Relaxed point defects in Si2ON2 (Cmc21)

Each is one defect in a periodic cell, named by the atoms that it adds and removes. Nearby atoms may have rearranged, and its site needn't be the most stable one. Unless it was free, the lattice is the bulk crystal's, which may come from another functional.

One interstitial C atom (CN32O16Si32, charge +3, atomic moments summing to 0.6 μB), loosely relaxed in r2SCAN:
81
Lattice="8.8849 -5.5014 0 -8.8849 -5.5014 0 0 -5.5014 -9.7122" pbc="T T T"
O 0.004 -9.491 -9.595
O 0.002 -15.484 -9.416
O -4.268 -12.51 -9.442
O 4.273 -12.512 -9.44
N -1.356 -11.76 -9.131
N 1.361 -11.761 -9.131
N 2.628 -8.951 -8.973
N -2.621 -8.95 -8.974
N -2.435 -14.472 -8.949
N 2.439 -14.473 -8.948
N -6.838 -11.714 -8.945
N 6.842 -11.712 -8.945
Si -6.02 -9.128 -7.276
Si -2.895 -9.091 -7.272
Si 2.9 -9.091 -7.271
Si 6.025 -9.126 -7.277
Si -1.574 -6.355 -7.291
Si 1.578 -6.355 -7.291
Si -1.502 -11.88 -7.218
Si 1.507 -11.881 -7.218
O 0.002 -6.682 -7.128
O -4.453 -9.447 -7.022
O 4.458 -9.445 -7.02
O 0.002 -12.299 -6.85
N -2.552 -13.063 -6.589
N 2.557 -13.064 -6.589
N 1.926 -10.351 -6.601
N -1.921 -10.35 -6.601
N -6.958 -10.347 -6.509
N 6.963 -10.346 -6.509
N -2.474 -7.601 -6.519
N 2.477 -7.601 -6.519
Si -1.564 -10.212 -4.889
Si 1.57 -10.213 -4.889
Si -5.947 -7.417 -4.883
Si 5.952 -7.416 -4.883
Si -2.816 -7.443 -4.848
Si 2.82 -7.444 -4.848
Si -1.551 -4.654 -4.843
Si 1.557 -4.654 -4.843
O 0.003 -9.895 -4.666
O -4.381 -7.075 -4.6
O 4.386 -7.076 -4.601
O 0.003 -4.281 -4.565
N -1.963 -11.711 -4.131
N 1.967 -11.712 -4.131
N -2.469 -8.966 -4.128
N 2.475 -8.967 -4.128
N -6.326 -8.941 -4.13
N 6.332 -8.94 -4.13
N -1.832 -6.208 -4.054
N 1.837 -6.209 -4.054
Si -2.812 -9.151 -2.466
Si 2.817 -9.152 -2.465
Si -7.316 -6.382 -2.454
Si 7.319 -6.382 -2.454
Si -2.957 -3.543 -2.466
Si 2.963 -3.543 -2.466
Si -1.679 -6.283 -2.374
Si 1.684 -6.284 -2.374
O -4.38 -9.427 -2.175
O 4.385 -9.43 -2.177
O 0.002 -1.273 -2.229
N -1.888 -10.362 -1.69
N 1.892 -10.364 -1.689
N -6.296 -7.558 -1.673
N -2.421 -7.63 -1.689
N 2.427 -7.631 -1.689
N 6.298 -7.557 -1.673
N -2 -4.774 -1.682
N 2.008 -4.776 -1.681
O 0.003 -6.5 -1.461
Si -1.534 -4.459 -0.073
Si 1.541 -4.46 -0.072
Si -2.77 -7.529 -0.037
Si 2.775 -7.53 -0.037
C 0.002 -6.682 -0.022
Si -7.319 -4.756 -0.009
Si 7.323 -4.755 -0.01
Si -3.01 -1.891 -0.004
Si 3.014 -1.892 -0.004
